Relaxed point defects in NiCu15 (P-6m2)

Each is one defect in a periodic cell, named by the atoms that it adds and removes. Nearby atoms may have rearranged, and its site needn't be the most stable one. Unless it was free, the lattice is the bulk crystal's, which may come from another functional.

One interstitial He atom (Cu60HeNi4), relaxed in r2SCAN with the lattice free:
65
Lattice="5.0781 -0.0004 8.2352 5.0781 0.0004 -8.2352 -5.0781 8.8162 -0.0004" pbc="T T T"
Ni 2.508 4.468 -8.223
Cu 1.272 5.138 -6.155
Cu 3.788 0.714 -6.126
Cu 2.521 2.953 -6.143
Cu 0 7.328 -6.137
Cu 5.078 0.003 -4.093
Cu 1.267 2.201 -4.095
Cu 3.812 2.2 -4.115
Cu 6.344 2.2 -4.115
Cu 0 4.419 -4.099
Cu 2.538 4.418 -4.108
Cu -1.269 6.613 -4.088
Cu 1.269 6.613 -4.088
Cu -2.544 8.804 -4.094
Cu 2.544 8.804 -4.094
Cu 1.272 0.727 -2.05
Cu 5.078 2.945 -2.063
Cu 2.567 2.959 -2.084
Cu 3.804 5.138 -2.054
Cu 3.813 0.732 -2.034
Cu 6.343 0.732 -2.034
Cu 0 2.946 -2.049
Cu -1.275 5.14 -2.031
Cu 1.275 5.14 -2.031
Cu -2.544 7.345 -2.039
Cu 2.544 7.345 -2.039
Cu 0 7.358 -2.034
Cu 2.54 0.003 0.018
Cu 7.616 0.003 0.018
Cu 3.866 2.202 0.014
Cu 6.291 2.202 0.014
Cu 1.504 2.371 -0.013
Cu 8.652 2.371 -0.013
Cu 0 4.412 0.015
Cu 5.078 4.409 0.013
Ni 2.57 4.468 0.013
Cu -1.263 6.621 0.013
Cu 1.263 6.621 0.013
Cu 3.795 6.571 0.013
Cu 6.362 6.571 0.013
Ni 5.078 8.563 -0.012
Ni 0 8.808 0.014
He 0 1.355 0.157
Cu 1.29 0.714 2.109
Cu 3.817 0.731 2.067
Cu 6.339 0.731 2.067
Cu 5.078 2.946 2.091
Cu 0 2.961 2.091
Cu 2.557 2.953 2.092
Cu -1.276 5.141 2.057
Cu 1.276 5.141 2.057
Cu 3.806 5.138 2.08
Cu -2.543 7.342 2.07
Cu 2.543 7.342 2.07
Cu 0 7.357 2.062
Cu 5.078 0.003 4.128
Cu 3.811 2.201 4.14
Cu 0 4.423 4.132
Cu 2.54 4.418 4.127
Cu -1.271 6.611 4.114
Cu 1.271 6.611 4.114
Cu 3.806 0.727 6.185
Cu 2.511 2.958 6.152
Cu 1.274 5.138 6.181
Cu 0 7.318 6.153
